Relaxed point defects in Ca2Bi10O17 (P1)

Each is one defect in a periodic cell, named by the atoms that it adds and removes. Nearby atoms may have rearranged, and its site needn't be the most stable one. Unless it was free, the lattice is the bulk crystal's, which may come from another functional.

One interstitial C atom (Bi30CCa6O51, charge +3, atomic moments summing to 0.7 μB), loosely relaxed in r2SCAN+rVV10:
88
Lattice="9.9387 -5.7323 0.0359 2.6746 6.1172 9.3609 0.6345 -8.1273 9.5864" pbc="T T T"
O 7.243 -4.444 0.766
O 1.695 -1.158 0.868
O 9.721 -5.057 2.346
O 5.763 -2.951 2.731
Bi 7.615 -4.215 2.844
Bi 1.499 -1.005 2.948
Bi 3.671 -4.27 2.993
Bi 5.361 -0.986 3.309
O 3.43 -1.689 3.73
Bi 2.205 0.635 5.739
Bi 5.546 -6.135 6.049
O 8.983 -8.068 6.073
O 6.591 -1.382 6.095
Bi 0.975 -3.258 6.195
Bi 8.413 -2.512 6.191
O 9.242 -0.402 6.285
O 6.619 -4.13 6.378
Bi 4.921 -2.829 6.52
O 1.148 -1.023 6.515
O 4.232 1.848 6.508
Bi 7.429 0.758 6.634
O 4.18 -7.837 6.726
Bi 7.419 -9.448 6.77
Bi 8.954 -5.975 6.817
O 10.937 -3.899 6.929
O 3.939 -5.101 7.025
O 3.641 -0.202 7.221
C 4.431 0.817 7.287
O 6.925 -6.946 7.425
O 1.326 -3.469 8.247
O 5.372 0.801 8.156
O 8.586 -2.584 8.272
O 2.342 3.941 8.506
O 5.076 -2.729 8.555
O 7.782 -9.439 8.787
O 2.034 -6.783 8.826
O 9.245 -5.99 8.85
Ca 3.468 -4.285 9.293
Ca 10.737 -3.349 9.309
Ca 12.183 0.315 9.519
Bi 4.56 2.927 9.453
Bi 9.88 -10.397 9.595
Bi 7.172 -3.727 9.559
Ca 7.49 -7.348 9.716
Ca 6.203 -10.836 9.798
Bi 11.201 -6.912 9.751
Ca 4.773 -0.814 9.774
Bi 3.957 -7.716 9.881
Bi 8.593 -0.179 9.858
O 2.666 0.814 10.068
O 5.137 -5.755 10.267
O 6.465 2.159 10.314
O 9.641 -8.409 10.447
O 6.894 -1.759 10.445
O 10.352 -1.193 10.544
O 1.801 -4.781 10.699
O 9.018 -3.83 10.677
O 3.179 -2.243 10.669
O 5.786 -8.719 10.836
O 7.759 -6.498 11.827
O 10.652 -6.36 11.848
O 4.166 2.73 11.833
O 5.11 0.014 11.92
O 3.28 -7.288 11.956
O 8.062 0.173 11.953
O 9.322 -10.523 12.104
O 6.682 -3.923 12.155
Bi 2.926 0.949 12.151
Bi 5.571 -5.753 12.337
O 11.14 -3.459 12.371
Bi 8.978 -4.746 12.498
Bi 9.468 -8.182 12.561
Bi 1.661 -5.599 12.551
Bi 6.811 -1.64 12.575
Bi 3.384 -2.493 12.729
Bi 10.589 -1.5 12.667
O 3.794 -4.53 12.812
O 11.402 -8.87 13.287
O 8.77 -2.295 13.349
Bi 11.15 -6.479 15.357
Bi 6.577 -3.832 15.792
O 4.625 -3.062 15.779
O 12.005 -4.499 15.857
Bi 2.606 -3.857 16.113
Bi 4.846 -0.751 16.148
O 9.613 -5.713 16.587
O 12.442 -7.425 16.715
O 6.849 -4.166 17.814
